Relaxed structures from a DFT study of these cases:
- the reaction HfI4 → HfI3* + I* on bare Cu(111)
- HfI4 adsorbed on bare Cu(111)

They can include metastable forms and reference structures, such as a clean host or a free molecule. Learned potentials proposed many of the starting structures, and made any amorphous part.

A slab (Cu64HfI4), relaxed in r2SCAN+rVV10 with the first 32 atoms held:
69
Lattice="10.07 0 0 -5.035 8.7209 0 0 0 25" pbc="T T F"
Cu 0 1.454 6
Cu 2.518 1.454 6
Cu 5.035 1.454 6
Cu 7.552 1.454 6
Cu -1.259 3.634 6
Cu 1.259 3.634 6
Cu 3.776 3.634 6
Cu 6.294 3.634 6
Cu -2.518 5.814 6
Cu 0 5.814 6
Cu 2.518 5.814 6
Cu 5.035 5.814 6
Cu -3.776 7.994 6
Cu -1.259 7.994 6
Cu 1.259 7.994 6
Cu 3.776 7.994 6
Cu 1.259 0.727 8.056
Cu 3.776 0.727 8.056
Cu 6.294 0.727 8.056
Cu 8.811 0.727 8.056
Cu 0 2.907 8.056
Cu 2.518 2.907 8.056
Cu 5.035 2.907 8.056
Cu 7.552 2.907 8.056
Cu -1.259 5.087 8.056
Cu 1.259 5.087 8.056
Cu 3.776 5.087 8.056
Cu 6.294 5.087 8.056
Cu -2.518 7.267 8.056
Cu 0 7.267 8.056
Cu 2.518 7.267 8.056
Cu 5.035 7.267 8.056
Cu 3.736 2.203 10.038
Cu 2.528 0.011 10.14
Cu 7.544 0.004 10.102
Cu 10.058 0.001 10.103
Cu 1.256 2.186 10.103
Cu 6.326 2.206 10.059
Cu 8.8 2.181 10.107
Cu 5.031 4.346 10.14
Cu -0.004 4.362 10.099
Cu 2.511 4.359 10.103
Cu 7.534 4.366 10.115
Cu 1.252 6.548 10.107
Cu 6.291 6.542 10.095
Cu -1.272 6.552 10.114
Cu 3.77 6.55 10.104
Cu -0.006 8.679 10.057
Cu 5.021 1.46 11.879
Cu -0.011 1.458 12.103
Cu -1.264 3.644 12.126
Cu -2.536 5.824 12.116
Cu -0.012 5.812 12.125
Cu 2.509 5.821 12.102
Cu 5.026 5.827 12.125
Cu -3.793 7.995 12.126
Cu 2.509 1.468 12.178
Cu 7.54 1.463 12.166
Cu 3.759 3.633 12.175
Cu 1.227 3.651 12.157
Cu 1.241 8.001 12.165
Cu 3.783 7.99 12.166
Cu 6.277 3.623 12.263
Cu -1.26 8.011 12.26
Hf 5.041 1.439 14.272
I 2.544 2.874 14.682
I 2.511 8.715 14.654
I 6.423 3.802 14.998
I -1.353 7.779 14.991

A slab (Cu64HfI4), relaxed in r2SCAN+rVV10 with the first 32 atoms held:
69
Lattice="10.07 0 0 -5.035 8.7209 0 0 0 25" pbc="T T F"
Cu 0 1.454 6
Cu 2.518 1.454 6
Cu 5.035 1.454 6
Cu 7.552 1.454 6
Cu -1.259 3.634 6
Cu 1.259 3.634 6
Cu 3.776 3.634 6
Cu 6.294 3.634 6
Cu -2.518 5.814 6
Cu 0 5.814 6
Cu 2.518 5.814 6
Cu 5.035 5.814 6
Cu -3.776 7.994 6
Cu -1.259 7.994 6
Cu 1.259 7.994 6
Cu 3.776 7.994 6
Cu 1.259 0.727 8.056
Cu 3.776 0.727 8.056
Cu 6.294 0.727 8.056
Cu 8.811 0.727 8.056
Cu 0 2.907 8.056
Cu 2.518 2.907 8.056
Cu 5.035 2.907 8.056
Cu 7.552 2.907 8.056
Cu -1.259 5.087 8.056
Cu 1.259 5.087 8.056
Cu 3.776 5.087 8.056
Cu 6.294 5.087 8.056
Cu -2.518 7.267 8.056
Cu 0 7.267 8.056
Cu 2.518 7.267 8.056
Cu 5.035 7.267 8.056
Cu 1.217 6.558 10.043
Cu 2.521 0.001 10.109
Cu 5.026 0.008 10.104
Cu 10.06 0.004 10.11
Cu -1.259 2.184 10.105
Cu 1.248 2.191 10.114
Cu 3.778 2.192 10.125
Cu 6.284 2.18 10.106
Cu 2.514 4.326 10.078
Cu -2.52 4.364 10.105
Cu -0.001 4.362 10.106
Cu 5.022 4.365 10.112
Cu 6.284 6.542 10.111
Cu -1.258 6.55 10.125
Cu 3.811 6.562 10.056
Cu 2.515 8.712 10.129
Cu 2.512 5.838 11.905
Cu -0.005 1.463 12.126
Cu 2.504 1.455 12.126
Cu 5.028 1.472 12.138
Cu 7.547 1.468 12.121
Cu -1.284 3.634 12.15
Cu 6.298 3.634 12.139
Cu -2.535 5.815 12.121
Cu -3.775 7.998 12.137
Cu 1.254 3.64 12.199
Cu 3.763 3.647 12.218
Cu -0.004 5.809 12.159
Cu 5.025 5.821 12.17
Cu -1.285 8 12.186
Cu 1.246 7.982 12.161
Cu 3.771 7.99 12.232
Hf 2.33 6.347 14.268
I 0.189 8.343 14.666
I 0.315 4.361 14.771
I 4.365 4.387 14.819
I 4.178 8.399 14.933

A slab (Cu64HfI4), relaxed in r2SCAN+rVV10 with the first 32 atoms held:
69
Lattice="10.07 0 0 -5.035 8.7209 0 0 0 25" pbc="T T F"
Cu 0 1.454 6
Cu 2.518 1.454 6
Cu 5.035 1.454 6
Cu 7.552 1.454 6
Cu -1.259 3.634 6
Cu 1.259 3.634 6
Cu 3.776 3.634 6
Cu 6.294 3.634 6
Cu -2.518 5.814 6
Cu 0 5.814 6
Cu 2.518 5.814 6
Cu 5.035 5.814 6
Cu -3.776 7.994 6
Cu -1.259 7.994 6
Cu 1.259 7.994 6
Cu 3.776 7.994 6
Cu 1.259 0.727 8.056
Cu 3.776 0.727 8.056
Cu 6.294 0.727 8.056
Cu 8.811 0.727 8.056
Cu 0 2.907 8.056
Cu 2.518 2.907 8.056
Cu 5.035 2.907 8.056
Cu 7.552 2.907 8.056
Cu -1.259 5.087 8.056
Cu 1.259 5.087 8.056
Cu 3.776 5.087 8.056
Cu 6.294 5.087 8.056
Cu -2.518 7.267 8.056
Cu 0 7.267 8.056
Cu 2.518 7.267 8.056
Cu 5.035 7.267 8.056
Cu 2.547 4.384 10.041
Cu 2.519 0.012 10.118
Cu 5.026 0.002 10.1
Cu 7.548 0.01 10.107
Cu 10.063 0.009 10.111
Cu 1.252 2.139 10.062
Cu -1.262 2.187 10.108
Cu 3.755 2.191 10.139
Cu 6.294 2.183 10.107
Cu -2.518 4.363 10.113
Cu -0.044 4.387 10.062
Cu 5.027 4.368 10.106
Cu -1.252 6.548 10.119
Cu 1.252 6.528 10.143
Cu 3.771 6.54 10.106
Cu 6.284 6.543 10.104
Cu 1.257 3.642 11.886
Cu 5.035 1.455 12.132
Cu 6.289 3.638 12.109
Cu -2.528 5.828 12.129
Cu -3.781 7.994 12.13
Cu -1.258 8.006 12.127
Cu 1.252 8.009 12.133
Cu 3.768 8.003 12.108
Cu 0 1.459 12.172
Cu 7.53 1.451 12.17
Cu -1.261 3.647 12.177
Cu 3.769 3.646 12.177
Cu 2.517 5.813 12.182
Cu 5.05 5.831 12.167
Cu 2.502 1.473 12.263
Cu 0.001 5.806 12.264
Hf 1.249 3.657 14.279
I -1.261 2.224 14.665
I 3.753 5.084 14.682
I 2.604 1.275 14.998
I -0.118 6.034 14.994

A slab (Cu64HfI4), relaxed in r2SCAN+rVV10 with the first 32 atoms held:
69
Lattice="10.07 0 0 -5.035 8.7209 0 0 0 25" pbc="T T F"
Cu 0 1.454 6
Cu 2.518 1.454 6
Cu 5.035 1.454 6
Cu 7.552 1.454 6
Cu -1.259 3.634 6
Cu 1.259 3.634 6
Cu 3.776 3.634 6
Cu 6.294 3.634 6
Cu -2.518 5.814 6
Cu 0 5.814 6
Cu 2.518 5.814 6
Cu 5.035 5.814 6
Cu -3.776 7.994 6
Cu -1.259 7.994 6
Cu 1.259 7.994 6
Cu 3.776 7.994 6
Cu 1.259 0.727 8.056
Cu 3.776 0.727 8.056
Cu 6.294 0.727 8.056
Cu 8.811 0.727 8.056
Cu 0 2.907 8.056
Cu 2.518 2.907 8.056
Cu 5.035 2.907 8.056
Cu 7.552 2.907 8.056
Cu -1.259 5.087 8.056
Cu 1.259 5.087 8.056
Cu 3.776 5.087 8.056
Cu 6.294 5.087 8.056
Cu -2.518 7.267 8.056
Cu 0 7.267 8.056
Cu 2.518 7.267 8.056
Cu 5.035 7.267 8.056
Cu 2.507 0.003 10.099
Cu 5.034 0.007 10.105
Cu 7.552 0.001 10.117
Cu 10.065 0.001 10.106
Cu 1.256 2.188 10.104
Cu 3.775 2.188 10.121
Cu 6.292 2.174 10.111
Cu 8.797 2.18 10.112
Cu 2.516 4.325 10.052
Cu -2.518 4.365 10.101
Cu 0.005 4.371 10.133
Cu 5.012 4.372 10.147
Cu -1.261 6.535 10.113
Cu 6.287 6.541 10.116
Cu 1.211 6.567 10.052
Cu 3.802 6.557 10.052
Cu 2.496 5.817 11.897
Cu 2.509 1.44 12.138
Cu -0.003 1.462 12.116
Cu 5.026 1.463 12.136
Cu -1.268 3.625 12.142
Cu 6.295 3.635 12.13
Cu -2.528 5.804 12.128
Cu -1.279 8.002 12.115
Cu 7.559 1.465 12.187
Cu 1.266 3.629 12.174
Cu 3.763 3.638 12.221
Cu 0 5.813 12.233
Cu 5.022 5.819 12.21
Cu -3.768 8.007 12.151
Cu 1.257 7.985 12.165
Cu 3.787 7.98 12.154
Hf 2.174 6.198 14.266
I 6.565 0.321 14.683
I 2.819 3.46 14.836
I 4.902 6.922 14.789
I -0.547 5.656 14.916

A slab (Cu64HfI4), relaxed in r2SCAN+rVV10 with the first 32 atoms held:
69
Lattice="10.07 0 0 -5.035 8.7209 0 0 0 25" pbc="T T F"
Cu 0 1.454 6
Cu 2.518 1.454 6
Cu 5.035 1.454 6
Cu 7.552 1.454 6
Cu -1.259 3.634 6
Cu 1.259 3.634 6
Cu 3.776 3.634 6
Cu 6.294 3.634 6
Cu -2.518 5.814 6
Cu 0 5.814 6
Cu 2.518 5.814 6
Cu 5.035 5.814 6
Cu -3.776 7.994 6
Cu -1.259 7.994 6
Cu 1.259 7.994 6
Cu 3.776 7.994 6
Cu 1.259 0.727 8.056
Cu 3.776 0.727 8.056
Cu 6.294 0.727 8.056
Cu 8.811 0.727 8.056
Cu 0 2.907 8.056
Cu 2.518 2.907 8.056
Cu 5.035 2.907 8.056
Cu 7.552 2.907 8.056
Cu -1.259 5.087 8.056
Cu 1.259 5.087 8.056
Cu 3.776 5.087 8.056
Cu 6.294 5.087 8.056
Cu -2.518 7.267 8.056
Cu 0 7.267 8.056
Cu 2.518 7.267 8.056
Cu 5.035 7.267 8.056
Cu 2.546 0.023 10.041
Cu 5.027 0.008 10.106
Cu 7.552 0.002 10.112
Cu 10.025 0.026 10.063
Cu -1.252 2.187 10.119
Cu 1.251 2.168 10.141
Cu 3.771 2.18 10.106
Cu 6.283 2.182 10.104
Cu -2.516 4.373 10.118
Cu -0.009 4.363 10.1
Cu 2.513 4.37 10.106
Cu 5.029 4.369 10.111
Cu 1.259 6.544 10.106
Cu 3.774 6.547 10.109
Cu 6.287 6.499 10.063
Cu -1.28 6.552 10.14
Cu -3.778 8.003 11.886
Cu 7.543 1.467 12.129
Cu -1.259 3.645 12.126
Cu 1.252 3.649 12.133
Cu 3.768 3.643 12.109
Cu 6.29 3.634 12.13
Cu 0 5.815 12.131
Cu 1.255 7.998 12.108
Cu 2.516 1.452 12.178
Cu 5.05 1.471 12.169
Cu 2.494 5.811 12.167
Cu 5.035 5.82 12.175
Cu -1.267 8.007 12.178
Cu 3.773 8.007 12.178
Cu 0.002 1.447 12.265
Cu -2.533 5.834 12.264
Hf -3.766 8.019 14.28
I 3.774 0.728 14.681
I 3.793 6.588 14.667
I -0.097 1.674 14.997
I -2.418 5.635 15

A slab (Cu64HfI4), relaxed in r2SCAN+rVV10 with the first 32 atoms held:
69
Lattice="10.07 0 0 -5.035 8.7209 0 0 0 25" pbc="T T F"
Cu 0 1.454 6
Cu 2.518 1.454 6
Cu 5.035 1.454 6
Cu 7.552 1.454 6
Cu -1.259 3.634 6
Cu 1.259 3.634 6
Cu 3.776 3.634 6
Cu 6.294 3.634 6
Cu -2.518 5.814 6
Cu 0 5.814 6
Cu 2.518 5.814 6
Cu 5.035 5.814 6
Cu -3.776 7.994 6
Cu -1.259 7.994 6
Cu 1.259 7.994 6
Cu 3.776 7.994 6
Cu 1.259 0.727 8.056
Cu 3.776 0.727 8.056
Cu 6.294 0.727 8.056
Cu 8.811 0.727 8.056
Cu 0 2.907 8.056
Cu 2.518 2.907 8.056
Cu 5.035 2.907 8.056
Cu 7.552 2.907 8.056
Cu -1.259 5.087 8.056
Cu 1.259 5.087 8.056
Cu 3.776 5.087 8.056
Cu 6.294 5.087 8.056
Cu -2.518 7.267 8.056
Cu 0 7.267 8.056
Cu 2.518 7.267 8.056
Cu 5.035 7.267 8.056
Cu 0 0.007 10.109
Cu 7.54 0.007 10.108
Cu 1.245 2.18 10.105
Cu 3.771 2.183 10.089
Cu 6.296 2.181 10.106
Cu 8.805 2.184 10.099
Cu 0 4.36 10.095
Cu 2.51 4.372 10.105
Cu 5.032 4.373 10.106
Cu 7.541 4.36 10.096
Cu 1.253 6.544 10.099
Cu 3.77 6.537 10.109
Cu 6.289 6.543 10.099
Cu -1.265 6.55 10.096
Cu -2.53 8.718 10.106
Cu 0 8.718 10.106
Cu 2.521 1.463 12.129
Cu 5.017 1.463 12.132
Cu 1.258 3.634 12.119
Cu 3.769 3.626 12.13
Cu 6.28 3.634 12.125
Cu -1.268 3.659 12.146
Cu -2.506 5.807 12.146
Cu -0.026 5.809 12.145
Cu -1.266 8.005 12.124
Cu 3.768 7.998 12.095
Cu 0.005 1.454 12.162
Cu 7.531 1.453 12.159
Cu 2.52 5.809 12.161
Cu 5.017 5.81 12.16
Cu -3.782 8.012 12.16
Cu 1.248 8.012 12.16
Hf -1.27 5.095 14.496
I -1.222 2.237 14.612
I -3.749 6.532 14.6
I 1.22 6.492 14.614
I -1.305 5.111 17.255

A slab (Cu64HfI4), relaxed in r2SCAN+rVV10 with the first 32 atoms held:
69
Lattice="10.07 0 0 -5.035 8.7209 0 0 0 25" pbc="T T F"
Cu 0 1.454 6
Cu 2.518 1.454 6
Cu 5.035 1.454 6
Cu 7.552 1.454 6
Cu -1.259 3.634 6
Cu 1.259 3.634 6
Cu 3.776 3.634 6
Cu 6.294 3.634 6
Cu -2.518 5.814 6
Cu 0 5.814 6
Cu 2.518 5.814 6
Cu 5.035 5.814 6
Cu -3.776 7.994 6
Cu -1.259 7.994 6
Cu 1.259 7.994 6
Cu 3.776 7.994 6
Cu 1.259 0.727 8.056
Cu 3.776 0.727 8.056
Cu 6.294 0.727 8.056
Cu 8.811 0.727 8.056
Cu 0 2.907 8.056
Cu 2.518 2.907 8.056
Cu 5.035 2.907 8.056
Cu 7.552 2.907 8.056
Cu -1.259 5.087 8.056
Cu 1.259 5.087 8.056
Cu 3.776 5.087 8.056
Cu 6.294 5.087 8.056
Cu -2.518 7.267 8.056
Cu 0 7.267 8.056
Cu 2.518 7.267 8.056
Cu 5.035 7.267 8.056
Cu 2.519 0.007 10.145
Cu 7.546 0.012 10.117
Cu 10.068 0.001 10.098
Cu 1.264 2.176 10.119
Cu 3.756 2.162 10.055
Cu 6.299 2.177 10.087
Cu 8.797 2.179 10.117
Cu -2.515 4.377 10.104
Cu -0.007 4.375 10.109
Cu 2.493 4.375 10.054
Cu 5.041 4.388 10.055
Cu -1.267 6.546 10.112
Cu 1.243 6.541 10.108
Cu 3.783 6.539 10.12
Cu 6.288 6.536 10.146
Cu -0.013 8.712 10.105
Cu 3.753 3.648 11.965
Cu -0.012 1.455 12.138
Cu 5.011 1.472 12.097
Cu -1.256 3.623 12.113
Cu 1.266 3.641 12.129
Cu 6.266 3.646 12.095
Cu 2.515 5.806 12.129
Cu -3.811 8.014 12.133
Cu 1.269 7.999 12.113
Cu 3.769 8.004 12.138
Cu 7.533 1.465 12.228
Cu -2.543 5.803 12.181
Cu 0.027 5.799 12.174
Cu -1.263 8.022 12.18
Cu 2.518 1.486 12.268
Cu 5.007 5.796 12.272
Hf 4.547 3.189 14.275
I -1.2 6.506 14.394
I 6.872 1.853 15.002
I 2.334 1.847 15.184
I 4.601 5.775 15.188
